Relaxed crystal structures

DySI (Pmmn), relaxed in r2SCAN+D4:
{"group": "Pmmn", "origin": 2, "cell": {"a": 4.168, "b": 5.326, "c": 9.338}, "sites": [["Dy", "2a", 0.25, 0.25, 0.1205], ["S", "2b", 0.25, 0.75, 0.0688], ["I", "2b", 0.25, 0.75, 0.6439]]}

ScOF (Pmmn), relaxed in r2SCAN+D4:
{"group": "Pmmn", "origin": 2, "cell": {"a": 3.324, "b": 3.873, "c": 5.397}, "sites": [["Sc", "2a", 0.25, 0.25, 0.1884], ["O", "2b", 0.25, 0.75, 0.0624], ["F", "2b", 0.25, 0.75, 0.5753]]}

TiO2 (Pmmn), relaxed in r2SCAN+D4:
{"group": "Pmmn", "origin": 2, "cell": {"a": 3.022, "b": 3.704, "c": 5.94}, "sites": [["Ti", "2a", 0.25, 0.25, 0.1867], ["O", "2b", 0.25, 0.75, 0.0832], ["O", "2b", 0.25, 0.75, 0.6438]]}

LaSCl (P4/nmm), relaxed in r2SCAN+D4:
{"group": "P4/nmm", "origin": 2, "cell": {"a": 4.857, "c": 6.904}, "sites": [["La", "2c", 0.25, 0.25, 0.2158], ["S", "2a", 0.75, 0.25, 0], ["Cl", "2b", 0.75, 0.25, 0.5]]}

LaSBr (P4/nmm), relaxed in r2SCAN+D4:
{"group": "P4/nmm", "origin": 2, "cell": {"a": 4.967, "c": 7.097}, "sites": [["La", "2c", 0.25, 0.25, 0.203], ["S", "2a", 0.75, 0.25, 0], ["Br", "2b", 0.75, 0.25, 0.5]]}

LaSI (Pmmn), relaxed in r2SCAN+D4:
{"group": "Pmmn", "origin": 2, "cell": {"a": 4.536, "b": 5.491, "c": 9.575}, "sites": [["La", "2a", 0.25, 0.25, 0.1343], ["S", "2b", 0.25, 0.75, 0.0528], ["I", "2b", 0.25, 0.75, 0.6292]]}

ScOCl (P4/nmm), relaxed in r2SCAN+D4:
{"group": "P4/nmm", "origin": 2, "cell": {"a": 3.541, "c": 7.719}, "sites": [["Sc", "2c", 0.25, 0.25, 0.1366], ["O", "2a", 0.75, 0.25, 0], ["Cl", "2c", 0.25, 0.25, 0.6726]]}

DySCl (Pmmn), relaxed in r2SCAN+D4:
{"group": "Pmmn", "origin": 2, "cell": {"a": 3.993, "b": 5.337, "c": 7.522}, "sites": [["Dy", "2a", 0.25, 0.25, 0.1546], ["S", "2b", 0.25, 0.75, 0.095], ["Cl", "2b", 0.25, 0.75, 0.6121]]}
